Relaxed structures: Fm-3m HfN(100) on I-42m V3S(110)

3 cells of HfN(100) on 1 of V3S(110), with [001] along [001]; the film is strained by +0.2% and −2.0% in the plane and +0.5% along its normal. The learned potential PET-MAD placed the film on the substrate, for up to three pairs of terminations. DFT then relaxed up to 6 Å on each side of the interface, with the rest of the substrate held and the rest of the film rigid, and the same atoms of each slab alone.

The interface (18 Hf, 18 N, 8 S and 24 V atoms), relaxed in r2SCAN+rVV10:
68
Lattice="4.5212 0 0 2.2606 6.6343 0 0 0 38.4" pbc="T T F"
V 5.488 6.63 6.795
S 4.582 1.863 6.927
S 2.325 4.764 6.923
V 2.299 2.426 7.095
V 4.562 4.202 7.1
V 3.44 6.63 7.891
V 3.38 1.239 9.134
V 1.056 2.585 9.144
V 5.641 5.39 9.135
V 3.315 4.04 9.151
V 3.487 6.633 10.364
S 4.536 1.897 11.083
S 2.277 4.738 11.088
V 2.261 2.373 11.491
V 4.521 4.261 11.491
V 3.428 0 11.775
V 1.167 0 13.096
V 4.521 2.367 13.406
V 2.262 4.265 13.408
S 2.264 1.919 13.835
S 4.525 4.712 13.836
V 5.689 6.631 14.537
V 1.079 1.189 15.734
V 3.359 2.675 15.749
V 5.619 3.947 15.747
V 3.341 5.433 15.737
V 5.758 6.626 16.979
S 2.14 2.076 17.575
S 4.4 4.541 17.576
V 4.396 2.294 18.244
V 2.136 4.322 18.241
V 3.795 6.625 18.31
Hf 1.934 2.198 20.203
Hf 4.194 4.418 20.201
Hf 6.398 6.625 20.155
N 4.182 2.203 20.338
N 1.921 4.412 20.336
N 4.153 6.624 20.334
N 1.911 2.201 22.478
Hf 4.174 2.197 22.547
Hf 1.914 4.415 22.547
N 4.172 4.411 22.477
N 6.424 6.623 22.476
Hf 4.165 6.623 22.555
Hf 1.907 2.203 24.792
N 4.166 2.196 24.815
N 1.906 4.413 24.815
Hf 4.167 4.407 24.792
N 4.173 6.621 24.82
Hf 6.432 6.621 24.792
N 1.907 2.198 27.061
Hf 4.168 2.198 27.061
Hf 1.907 4.41 27.061
N 4.168 4.41 27.061
Hf 4.168 6.621 27.061
N 6.429 6.621 27.061
Hf 1.908 2.197 29.319
N 4.17 2.197 29.334
N 1.909 4.409 29.334
Hf 4.169 4.409 29.319
N 4.17 6.62 29.334
Hf 6.429 6.62 29.319
Hf 4.171 2.199 31.483
Hf 1.911 4.41 31.483
Hf 4.171 6.622 31.483
N 1.91 2.198 31.696
N 4.171 4.41 31.696
N 6.431 6.621 31.696

The strained slab of Fm-3m HfN(100) alone (18 Hf and 18 N atoms), relaxed in r2SCAN+rVV10:
36
Lattice="4.5212 0 0 2.2606 6.6343 0 0 0 25.6" pbc="T T F"
N 4.175 2.192 7.08
N 1.914 4.403 7.08
N 4.175 6.615 7.08
Hf 1.914 2.192 7.262
Hf 4.175 4.403 7.263
Hf 6.435 6.615 7.262
N 1.914 2.192 9.359
N 4.175 4.404 9.359
N 6.435 6.615 9.359
Hf 4.175 2.192 9.464
Hf 1.914 4.404 9.464
Hf 4.175 6.615 9.464
Hf 1.915 2.192 11.612
Hf 4.175 4.404 11.612
Hf 6.436 6.615 11.612
N 4.175 2.193 11.733
N 1.914 4.404 11.733
N 4.175 6.615 11.733
N 1.915 2.193 13.927
Hf 4.175 2.193 13.927
Hf 1.915 4.404 13.927
N 4.175 4.404 13.927
Hf 4.175 6.616 13.927
N 6.436 6.616 13.927
Hf 1.915 2.192 16.185
N 4.177 2.192 16.201
N 1.916 4.403 16.201
Hf 4.176 4.403 16.185
N 4.177 6.615 16.201
Hf 6.436 6.615 16.185
Hf 4.178 2.193 18.35
Hf 1.918 4.405 18.35
Hf 4.178 6.616 18.35
N 1.917 2.193 18.562
N 4.178 4.404 18.562
N 6.439 6.616 18.562
